Relaxed structures from a DFT study of Mo on Si's site in SiC (F-43m)

They can include metastable forms and reference structures, such as a clean host or a free molecule. Learned potentials proposed many of the starting structures, and made any amorphous part.

A periodic cell (C128MoSi127, charge +2), relaxed in r2SCAN:
256
Lattice="-8.7134 8.7134 8.7134 8.7134 -8.7134 8.7134 8.7134 8.7134 -8.7134" pbc="T T T"
C 7.621 7.627 -7.622
Si 8.703 6.545 -6.52
Si 6.531 8.717 -6.531
C 7.622 5.446 -5.443
C 5.445 7.624 -5.445
Si 4.355 4.358 -4.355
Si 8.712 4.358 -4.352
Si 6.532 6.535 -4.353
Si 4.357 8.704 -4.357
C 3.267 3.268 -3.267
C 7.624 3.268 -3.267
C 11.98 3.268 -3.267
C 5.445 5.446 -3.267
C 9.802 5.446 -3.267
C 3.267 7.623 -3.267
C 7.625 7.623 -3.267
C 5.451 9.797 -3.27
C 3.306 11.942 -3.306
Si 4.357 2.183 -2.179
Si 8.715 2.18 -2.179
Si 13.068 2.18 -2.177
Si 2.178 4.357 -2.178
Si 6.535 4.357 -2.178
Si 10.891 4.357 -2.178
Si 4.357 6.531 -2.177
Si 8.715 6.534 -2.177
Si 2.178 8.699 -2.178
Si 6.544 8.704 -2.173
Mo 2.178 13.07 -2.178
Si 4.396 10.852 -2.149
C 3.267 1.09 -1.089
C 7.625 1.09 -1.089
C 11.98 1.09 -1.089
C 1.089 3.268 -1.089
C 5.445 3.268 -1.09
C 9.802 3.268 -1.089
C 3.267 5.446 -1.089
C 7.624 5.445 -1.089
C 1.089 7.623 -1.089
C 5.447 7.622 -1.089
C 3.27 9.796 -1.086
C 1.05 11.942 -1.05
Si -0.011 0.015 0.01
Si 4.357 0.009 0.001
Si 13.066 0.002 0
Si 2.177 2.183 0.001
Si 6.532 2.178 -0.004
Si 10.89 2.178 -0.004
Si 0.001 4.358 -0.001
Si 4.355 4.356 -0.001
Si 8.712 4.356 -0.004
Si 2.179 6.531 0.001
Si 6.537 6.531 0
Si -0.001 8.704 0.001
Si 4.366 8.699 0.01
Si 2.207 10.852 0.04
Si -0.041 13.1 0.04
C 3.27 -1.083 1.095
C 7.624 -1.09 1.089
C 1.088 1.092 1.091
C 5.445 1.089 1.089
C 9.802 1.087 1.087
C 14.158 1.09 1.09
C -1.088 3.268 1.088
C 3.266 3.268 1.089
C 7.622 3.267 1.087
C 11.98 3.268 1.089
C 1.089 5.446 1.089
C 5.444 5.446 1.088
C 9.802 5.446 1.089
C -1.089 7.624 1.089
C 3.267 7.622 1.091
C 7.624 7.624 1.09
C 1.086 9.797 1.095
C 5.448 9.8 1.092
C -1.096 11.978 1.095
C 3.27 11.978 1.096
C 1.086 14.162 1.096
Si 4.357 -2.178 2.188
Si 13.066 -2.178 2.181
Si 2.172 0.009 2.188
Si 6.531 -0.004 2.175
Si 10.886 -0.009 2.169
Si -0.001 2.182 2.181
Si 4.352 2.178 2.176
Si 8.703 2.168 2.164
Si 13.07 2.178 2.169
Si -2.169 4.362 2.169
Si 2.178 4.357 2.179
Si 6.525 4.351 2.169
Si 10.891 4.357 2.164
Si 0.003 6.535 2.176
Si 4.356 6.531 2.181
Si 8.713 6.535 2.169
Si -2.175 8.717 2.175
Si 2.183 8.704 2.188
Si 6.538 8.71 2.182
Si -0.001 10.891 2.188
Si 4.366 10.882 2.193
Si -2.188 13.076 2.188
Si 2.178 13.07 2.193
C 3.267 -3.268 3.269
C 7.625 -3.268 3.269
C 11.98 -3.268 3.268
C 1.088 -1.087 3.27
C 5.445 -1.09 3.268
C 9.802 -1.092 3.266
C -1.09 1.09 3.268
C 3.267 1.09 3.269
C 7.621 1.087 3.265
C 11.983 1.083 3.262
C -3.262 3.265 3.262
C 1.089 3.268 3.268
C 5.443 3.267 3.266
C 9.8 3.265 3.261
C -1.087 5.446 3.266
C 3.267 5.445 3.268
C 7.618 5.449 3.262
C -3.265 7.627 3.265
C 1.089 7.623 3.269
C 5.446 7.624 3.268
C -1.089 9.803 3.268
C 3.267 9.801 3.27
C -3.269 11.981 3.269
C 1.089 11.981 3.269
Si 8.703 -0.015 4.347
Si 10.862 2.138 4.317
Si 6.52 2.168 4.347
Si 8.673 4.327 4.317
Si -4.317 4.386 4.317
Si -2.164 6.545 4.347
Si -4.347 8.728 4.347
Si 4.357 -4.358 4.361
Si 8.715 -4.358 4.359
Si 2.177 -2.178 4.361
Si 6.532 -2.182 4.357
Si 10.89 -2.183 4.356
Si -0.001 0.002 4.361
Si 4.352 -0.002 4.357
Si -2.17 2.178 4.357
Si 2.177 2.18 4.359
Si 0.004 4.358 4.356
Si 4.352 4.356 4.356
Si 2.179 6.534 4.359
Si 6.525 6.535 4.357
Si 0.003 8.716 4.357
Si 4.356 8.711 4.361
Si -2.177 10.896 4.357
Si 2.179 10.891 4.361
C 7.624 -5.446 5.447
C 5.445 -3.268 5.446
C 9.802 -3.268 5.446
C 3.266 -1.09 5.446
C 7.622 -1.092 5.446
C 1.089 1.09 5.447
C 5.443 1.087 5.446
C 9.8 1.082 5.443
C -1.089 3.268 5.446
C 3.267 3.268 5.446
C 7.617 3.265 5.443
C -3.261 5.449 5.443
C 1.089 5.446 5.446
C 5.445 5.446 5.446
C 9.763 5.485 5.407
C -5.444 7.631 5.443
C -1.087 7.626 5.446
C 3.267 7.624 5.447
C 7.618 7.63 5.443
C -3.266 9.805 5.446
C 1.089 9.803 5.446
C 5.444 9.804 5.446
Si 8.712 -6.531 6.536
Si 6.535 -4.357 6.535
Si 4.355 -2.18 6.534
Si 8.712 -2.183 6.534
Si 2.178 0 6.535
Si 6.525 -0.009 6.53
Si 8.673 2.138 6.506
Si 0.004 2.178 6.536
Si 4.352 2.178 6.534
Si -2.164 4.357 6.535
Si 2.178 4.357 6.535
Si 6.52 4.357 6.535
Si 0.004 6.536 6.534
Si 4.352 6.536 6.536
Si -4.317 6.575 6.506
Si -6.536 8.728 6.535
Si -2.169 8.723 6.53
Si 2.178 8.713 6.535
Si 6.525 8.723 6.541
Si 8.673 6.575 6.565
C 7.622 -7.622 7.625
C 5.445 -5.445 7.624
C 3.267 -3.268 7.624
C 7.624 -3.268 7.624
C 1.089 -1.09 7.624
C 5.444 -1.09 7.624
C -1.087 1.087 7.625
C 3.267 1.09 7.624
C 7.618 1.083 7.627
C -3.261 3.265 7.627
C 1.089 3.268 7.624
C 5.445 3.268 7.624
C -1.089 5.446 7.624
C 3.267 5.446 7.624
C 7.617 5.449 7.627
C -7.627 7.631 7.627
C -3.262 7.63 7.627
C 1.089 7.624 7.624
C 5.443 7.626 7.625
C -5.408 5.485 7.663
Si 6.532 -6.531 8.714
Si 4.357 -4.356 8.709
Si 2.179 -2.178 8.709
Si 6.537 -2.178 8.71
Si 0.003 -0.002 8.714
Si 4.356 0.002 8.71
Si -2.164 2.168 8.724
Si 2.179 2.18 8.712
Si 6.525 2.178 8.714
Si 0.004 4.356 8.714
Si 4.352 4.358 8.714
Si -2.17 6.535 8.714
Si 2.177 6.534 8.712
Si 6.52 6.545 8.724
Si -0.001 8.711 8.71
Si -4.317 4.327 8.754
Si -6.565 6.575 8.754
C 5.447 -3.267 9.8
C 3.267 -1.087 9.8
C 1.089 1.09 9.802
C 5.446 1.09 9.802
C -1.087 3.267 9.805
C 3.267 3.268 9.802
C -3.262 5.449 9.809
C 1.089 5.445 9.802
C 5.443 5.446 9.805
C 3.267 7.623 9.802
Si 4.366 -2.168 10.877
Si 2.183 0.009 10.883
Si 0.003 2.178 10.894
Si 4.356 2.182 10.89
Si -2.169 4.351 10.901
Si 2.178 4.357 10.892
Si -0.001 6.531 10.89
C 3.27 -3.265 11.974
C 1.086 -1.083 11.975
C -1.089 1.089 11.982
C 3.267 1.092 11.979
C -3.266 3.267 11.984
C 1.089 3.268 11.982
Si 2.207 -2.138 13.03
Si -0.001 0.009 13.07
Si -2.177 2.178 13.074
Si 2.179 2.183 13.07
C 1.089 1.09 14.16

A periodic cell (C128MoSi127, charge +1, net moment 1 μB), relaxed in r2SCAN:
256
Lattice="-8.7134 8.7134 8.7134 8.7134 -8.7134 8.7134 8.7134 8.7134 -8.7134" pbc="T T T"
Si 8.724 6.512 -6.511
C 7.618 5.441 -5.44
C 9.802 7.623 -5.443
C 5.443 11.982 -5.445
Si 4.356 4.358 -4.358
Si 8.714 4.352 -4.351
Si 13.07 4.355 -4.355
Si 6.529 6.536 -4.35
C 3.268 3.268 -3.268
C 7.624 3.267 -3.267
C 11.976 3.269 -3.268
C 5.444 5.446 -3.266
C 9.801 5.446 -3.267
C 3.261 7.624 -3.262
C 7.622 7.625 -3.268
C 5.443 9.803 -3.266
C 3.267 11.98 -3.267
Si 4.368 2.185 -2.185
Si 8.713 2.178 -2.177
Si 13.058 2.18 -2.18
Si 2.182 4.364 -2.183
Si 6.537 4.359 -2.179
Si 10.889 4.357 -2.176
Si 4.355 6.537 -2.177
Si 8.713 6.536 -2.177
Si 2.174 8.714 -2.175
Si 6.533 8.714 -2.176
Si 4.356 10.891 -2.176
Si 2.182 13.064 -2.177
C 3.277 1.094 -1.093
C 7.624 1.089 -1.089
C 11.977 1.089 -1.089
C 16.255 1.139 -1.139
C 1.089 3.27 -1.09
C 5.45 3.27 -1.09
C 9.801 3.268 -1.089
C 14.14 3.281 -1.091
C 3.268 5.447 -1.089
C 7.624 5.448 -1.089
C 11.974 5.451 -1.089
C 1.087 7.624 -1.087
C 5.445 7.625 -1.089
C 3.266 9.803 -1.088
C 1.089 11.982 -1.088
Mo -0.001 0 0
Si 4.366 0 0
Si 8.712 0 0
Si 13.059 0 0
Si 2.215 2.213 -0.015
Si 6.538 2.18 0
Si 10.887 2.18 0.001
Si 15.209 2.213 0.016
Si -0.001 4.363 0
Si 4.368 4.367 -0.003
Si 8.712 4.358 0
Si 13.056 4.367 0.003
Si 2.178 6.537 0
Si 6.537 6.538 0
Si -0.001 8.713 0
Si 4.356 8.713 0
Si 2.178 10.89 0.001
Si -0.001 13.064 0
C 3.277 -1.094 1.094
C 7.624 -1.089 1.09
C 11.977 -1.089 1.09
C 16.255 -1.139 1.14
C 1.17 1.139 1.14
C 5.448 1.089 1.09
C 9.801 1.089 1.09
C 14.147 1.094 1.094
C -1.091 3.27 1.091
C 3.284 3.281 1.091
C 7.624 3.268 1.09
C 11.975 3.27 1.091
C 1.089 5.445 1.089
C 9.8 5.448 1.09
C 5.45 5.451 1.09
C -1.089 7.624 1.088
C 3.266 7.624 1.089
C 7.624 7.626 1.09
C 1.087 9.803 1.088
C 5.445 9.802 1.09
C 3.268 11.98 1.09
C 1.089 14.157 1.091
Si 4.368 -2.185 2.186
Si 8.713 -2.178 2.178
Si 13.058 -2.18 2.181
Si 2.215 -0.016 2.214
Si 6.538 -0.001 2.18
Si 10.887 0.001 2.18
Si 15.209 0.016 2.214
Si -0.012 2.202 2.202
Si 4.366 2.18 2.181
Si 8.712 2.178 2.178
Si 13.056 2.185 2.186
Si -2.185 4.364 2.184
Si 2.182 4.363 2.178
Si 6.536 4.357 2.177
Si 10.887 4.359 2.179
Si -0.001 6.536 2.178
Si 4.356 6.536 2.177
Si 8.712 6.536 2.178
Si -2.176 8.714 2.176
Si 2.174 8.713 2.176
Si 6.533 8.713 2.177
Si -0.001 10.891 2.178
Si 4.355 10.889 2.178
Si 2.182 13.063 2.184
C 3.268 -3.268 3.269
C 7.624 -3.267 3.268
C 11.976 -3.269 3.269
C 5.45 -1.09 3.271
C 9.801 -1.089 3.269
C 14.14 -1.091 3.282
C -1.091 1.091 3.27
C 3.284 1.091 3.282
C 7.624 1.089 3.269
C 11.975 1.09 3.271
C 1.093 3.272 3.273
C 5.448 3.269 3.269
C 9.801 3.267 3.268
C -1.089 5.446 3.268
C 3.267 5.447 3.268
C 7.624 5.446 3.268
C -3.263 7.624 3.263
C 1.087 7.624 3.266
C 5.443 7.624 3.267
C -1.089 9.803 3.266
C 3.261 9.803 3.263
C 7.622 9.802 3.269
C -3.27 11.98 3.268
C 1.087 11.981 3.268
C 5.444 11.981 3.267
Si 6.529 6.53 4.35
Si -4.345 8.716 4.347
Si 4.343 8.71 4.347
Si 8.714 -4.352 4.352
Si 2.182 -2.184 4.364
Si 6.537 -2.179 4.36
Si 10.889 -2.177 4.358
Si -0.001 0 4.363
Si 4.368 -0.003 4.367
Si 8.712 0 4.359
Si 13.056 0.003 4.367
Si -2.185 2.184 4.364
Si 2.182 2.178 4.363
Si 6.536 2.177 4.358
Si 10.887 2.179 4.359
Si -4.359 4.358 4.359
Si -0.003 4.362 4.362
Si 4.355 4.355 4.356
Si 8.71 4.352 4.352
Si -2.178 6.537 4.357
Si 2.174 6.534 4.355
Si -0.001 8.713 4.356
Si -2.176 10.892 4.355
Si 2.175 10.89 4.357
Si 6.529 10.891 4.351
C 7.618 -5.441 5.441
C 5.444 -3.267 5.446
C 9.801 -3.267 5.446
C 3.268 -1.089 5.447
C 7.624 -1.09 5.448
C 1.089 1.089 5.445
C 9.8 1.09 5.448
C -1.089 3.267 5.447
C 3.267 3.267 5.447
C 7.624 3.267 5.446
C -3.265 5.444 5.445
C 1.087 5.446 5.446
C 5.443 5.445 5.445
C 9.807 5.441 5.441
C -5.429 7.622 5.433
C -1.089 7.624 5.446
C 3.261 7.623 5.443
C 7.622 7.623 5.444
C -3.264 9.804 5.443
C 1.087 9.803 5.446
C 5.427 9.804 5.433
C 5.45 1.089 5.451
Si 8.723 -6.512 6.512
Si 6.529 -4.351 6.536
Si 4.355 -2.178 6.538
Si 8.713 -2.177 6.537
Si 2.178 -0.001 6.537
Si 6.537 -0.001 6.539
Si -0.001 2.177 6.537
Si 4.356 2.176 6.536
Si 8.712 2.177 6.537
Si 6.529 4.349 6.53
Si -2.178 4.356 6.537
Si 2.174 4.354 6.535
Si -4.347 6.533 6.533
Si -0.002 6.536 6.536
Si 4.343 6.528 6.529
Si 8.701 6.512 6.512
Si -6.498 8.729 6.501
Si -2.176 8.714 6.534
Si 2.173 8.713 6.534
Si 6.496 8.698 6.501
C 7.622 -3.269 7.625
C 1.087 -1.088 7.624
C 5.445 -1.089 7.625
C -1.089 1.088 7.624
C 3.266 1.088 7.624
C 7.624 1.09 7.626
C -3.263 3.263 7.625
C 1.087 3.266 7.624
C 5.443 3.267 7.625
C -5.429 5.432 7.623
C -1.089 5.445 7.625
C 3.261 5.443 7.624
C 7.622 5.444 7.623
C -7.543 7.574 7.574
C -3.266 7.624 7.624
C 1.087 7.624 7.625
C 5.434 7.62 7.62
Si 2.174 -2.175 8.714
Si 6.533 -2.177 8.714
Si -0.001 0 8.714
Si 4.356 0 8.714
Si -2.176 2.175 8.714
Si 2.174 2.175 8.713
Si 6.533 2.177 8.713
Si -4.345 4.346 8.717
Si 4.343 4.347 8.711
Si -0.001 4.355 8.714
Si -6.498 6.5 8.729
Si -2.176 6.534 8.715
Si 2.173 6.534 8.713
Si 6.496 6.5 8.698
C 5.443 -3.267 9.803
C 3.266 -1.088 9.803
C 1.087 1.088 9.804
C 5.445 1.089 9.802
C -1.089 3.266 9.804
C 3.261 3.263 9.803
C 7.622 3.269 9.802
C -3.264 5.443 9.804
C 1.087 5.445 9.803
C 5.427 5.432 9.805
Si 4.356 -2.176 10.892
Si 2.178 0.001 10.891
Si -0.001 2.177 10.891
Si 4.355 2.178 10.89
Si -2.176 4.354 10.893
Si 2.175 4.356 10.891
Si 6.529 4.351 10.891
C 3.267 -3.268 11.981
C 1.089 -1.089 11.983
C 3.268 1.089 11.981
C 1.087 3.267 11.981
Si 2.182 -2.178 13.065
Si -0.001 0 13.065
Si 2.182 2.184 13.063
C 1.089 1.091 14.158

A periodic cell (C128MoSi127, net moment 2 μB), relaxed in r2SCAN:
256
Lattice="-8.7134 8.7134 8.7134 8.7134 -8.7134 8.7134 8.7134 8.7134 -8.7134" pbc="T T T"
C 7.538 7.539 -7.539
Si 8.71 6.509 -6.509
Si 6.508 8.712 -6.509
C 7.619 5.426 -5.426
C 5.425 7.62 -5.426
Si 4.355 4.356 -4.355
Si 6.53 6.531 -4.35
Si 8.712 4.347 -4.346
Si 4.346 8.713 -4.346
C 3.266 3.267 -3.267
C 7.623 3.261 -3.261
C 11.976 3.27 -3.269
C 5.442 5.443 -3.263
C 9.801 5.445 -3.265
C 3.26 7.624 -3.261
C 7.623 7.624 -3.268
C 5.444 9.802 -3.265
C 3.269 11.977 -3.269
Si 4.359 2.18 -2.18
Si 8.712 2.175 -2.175
Si 13.063 2.182 -2.182
Si 2.179 4.36 -2.18
Si 6.535 4.356 -2.176
Si 10.889 4.358 -2.177
Si 4.354 6.536 -2.176
Si 8.712 6.535 -2.178
Si 2.174 8.714 -2.175
Si 6.534 8.713 -2.178
Si 4.357 10.89 -2.177
Si 2.181 13.064 -2.182
C 3.269 1.091 -1.09
C 7.623 1.088 -1.087
C 11.98 1.09 -1.089
C 1.09 3.27 -1.09
C 5.446 3.269 -1.088
C 9.802 3.267 -1.088
C 3.267 5.448 -1.088
C 7.624 5.446 -1.089
C 1.086 7.624 -1.087
C 5.445 7.625 -1.089
C 3.266 9.803 -1.088
C 1.088 11.981 -1.089
Mo -0.001 0 0.001
Si 4.356 0 0
Si 8.712 0 0
Si 13.069 0 0
Si 2.203 2.204 0.002
Si 6.534 2.178 0.001
Si 10.891 2.178 0
Si -0.001 4.357 0
Si 4.365 4.367 0.001
Si 8.712 4.357 0
Si 2.177 6.535 0.001
Si 6.537 6.538 0
Si -0.001 8.713 0
Si 4.356 8.713 0
Si 2.177 10.892 0
Si -0.001 13.07 0
C 3.269 -1.091 1.091
C 7.623 -1.088 1.088
C 11.98 -1.09 1.09
C 5.444 1.09 1.09
C 9.802 1.088 1.088
C 14.155 1.091 1.091
C -1.092 3.27 1.091
C 3.286 3.287 1.094
C 7.623 3.267 1.089
C 11.978 3.269 1.089
C 1.089 5.445 1.09
C 9.801 5.446 1.09
C 5.451 5.452 1.089
C -1.089 7.624 1.088
C 3.266 7.624 1.089
C 7.625 7.626 1.09
C 1.086 9.803 1.088
C 5.445 9.802 1.09
C -1.091 11.981 1.09
C 3.267 11.979 1.089
C 1.09 14.156 1.091
C 1.173 1.174 1.174
Si 4.359 -2.18 2.181
Si 8.712 -2.175 2.176
Si 13.063 -2.182 2.183
Si 2.203 0.002 2.204
Si 6.534 0 2.179
Si 10.891 0 2.179
Si 0.001 2.204 2.204
Si 4.362 2.182 2.183
Si 8.712 2.175 2.176
Si 13.066 2.18 2.18
Si -2.181 4.36 2.18
Si 2.181 4.363 2.183
Si 6.535 4.358 2.178
Si 10.89 4.356 2.177
Si -0.001 6.535 2.179
Si 4.357 6.537 2.178
Si 8.712 6.535 2.179
Si -2.176 8.714 2.176
Si 2.174 8.713 2.176
Si 6.534 8.714 2.179
Si -0.001 10.892 2.179
Si 4.354 10.891 2.177
Si -2.183 13.064 2.183
Si 2.179 13.067 2.181
C 3.266 -3.267 3.268
C 7.623 -3.261 3.262
C 11.976 -3.27 3.27
C 1.09 -1.091 3.271
C 5.446 -1.089 3.269
C 9.802 -1.088 3.267
C -1.092 1.091 3.271
C 3.286 1.093 3.288
C 7.623 1.088 3.267
C 11.978 1.089 3.269
C -3.269 3.267 3.268
C 1.092 3.287 3.288
C 5.448 3.27 3.27
C 9.801 3.261 3.262
C -1.09 5.448 3.269
C 3.269 5.45 3.27
C 7.623 5.445 3.266
C -3.263 7.624 3.262
C 1.087 7.624 3.267
C 5.444 7.625 3.266
C -1.09 9.803 3.267
C 3.26 9.802 3.262
C -3.271 11.977 3.27
C 1.088 11.979 3.269
Si 8.712 -4.347 4.347
Si 8.712 4.347 4.347
Si -4.348 8.713 4.347
Si 4.346 8.713 4.347
Si 4.355 -4.356 4.356
Si 2.179 -2.18 4.361
Si 6.535 -2.177 4.356
Si 10.889 -2.177 4.358
Si -0.001 0 4.357
Si 4.365 0 4.367
Si 8.712 0 4.357
Si -2.181 2.18 4.361
Si 2.181 2.182 4.363
Si 6.535 2.177 4.358
Si 10.89 2.177 4.356
Si -4.357 4.356 4.356
Si -0.001 4.367 4.367
Si 4.357 4.358 4.358
Si -2.178 6.536 4.356
Si 2.176 6.537 4.358
Si 6.532 6.533 4.354
Si -0.001 8.713 4.357
Si -2.179 10.89 4.358
Si 2.176 10.891 4.356
C 7.619 -5.426 5.427
C 5.442 -3.264 5.444
C 9.801 -3.266 5.445
C 3.267 -1.089 5.448
C 7.624 -1.089 5.447
C 1.088 1.09 5.446
C 9.801 1.089 5.447
C -1.09 3.269 5.448
C 7.623 3.266 5.445
C -3.265 5.443 5.444
C 5.445 5.446 5.446
C 9.805 5.426 5.427
C -5.427 7.62 5.427
C -1.09 7.625 5.447
C 3.265 7.625 5.445
C 7.621 7.623 5.443
C -3.267 9.802 5.445
C 1.088 9.802 5.447
C 5.425 9.806 5.427
C 5.451 1.089 5.453
C 3.269 3.27 5.45
C 1.088 5.452 5.453
Si 8.71 -6.51 6.51
Si 6.53 -4.351 6.532
Si 4.354 -2.177 6.537
Si 8.712 -2.178 6.536
Si 2.177 0 6.535
Si 6.537 0 6.539
Si -0.001 2.178 6.535
Si 4.357 2.177 6.537
Si 8.712 2.178 6.536
Si -2.178 4.356 6.536
Si 2.176 4.358 6.537
Si 6.532 4.353 6.534
Si -4.352 6.531 6.532
Si -0.001 6.538 6.539
Si 4.352 6.533 6.534
Si 8.714 6.51 6.51
Si -6.511 8.712 6.51
Si -2.18 8.713 6.536
Si 2.177 8.713 6.536
Si 6.508 8.715 6.51
C 7.538 -7.539 7.54
C -7.541 7.54 7.54
C 5.425 -5.426 7.621
C 3.26 -3.261 7.625
C 7.623 -3.268 7.624
C 1.086 -1.088 7.624
C 5.445 -1.089 7.625
C -1.089 1.088 7.624
C 3.266 1.088 7.625
C 7.625 1.09 7.626
C -3.263 3.261 7.625
C 1.087 3.267 7.625
C 5.444 3.266 7.625
C -5.427 5.426 7.621
C -1.09 5.446 7.625
C 3.265 5.445 7.625
C 7.622 5.443 7.623
C -3.269 7.624 7.624
C 1.088 7.626 7.626
C 5.442 7.623 7.623
Si 6.508 -6.51 8.712
Si 4.346 -4.347 8.714
Si 2.174 -2.175 8.714
Si 6.534 -2.178 8.714
Si -0.001 0 8.714
Si 4.356 0 8.714
Si -2.176 2.175 8.714
Si 2.174 2.175 8.714
Si 6.534 2.178 8.714
Si -4.348 4.347 8.714
Si 4.346 4.347 8.714
Si -0.001 4.357 8.714
Si -6.511 6.51 8.712
Si -2.18 6.535 8.714
Si 2.177 6.535 8.714
Si 6.508 6.51 8.716
C 5.444 -3.266 9.803
C 3.266 -1.088 9.803
C 1.086 1.088 9.804
C 5.445 1.089 9.802
C -1.09 3.267 9.803
C 3.26 3.261 9.803
C -3.267 5.445 9.803
C 1.088 5.446 9.802
C 5.425 5.426 9.807
Si 4.357 -2.177 10.891
Si 2.177 0 10.892
Si -0.001 2.178 10.892
Si 4.354 2.177 10.891
Si -2.179 4.358 10.891
Si 2.176 4.356 10.891
C 3.269 -3.27 11.978
C 1.088 -1.09 11.982
C -1.091 1.09 11.982
C 3.267 1.089 11.98
C -3.271 3.27 11.978
C 1.088 3.269 11.98
Si 2.181 -2.182 13.064
Si -0.001 0 13.07
Si -2.183 2.182 13.065
Si 2.179 2.18 13.067
C 1.09 1.091 14.157
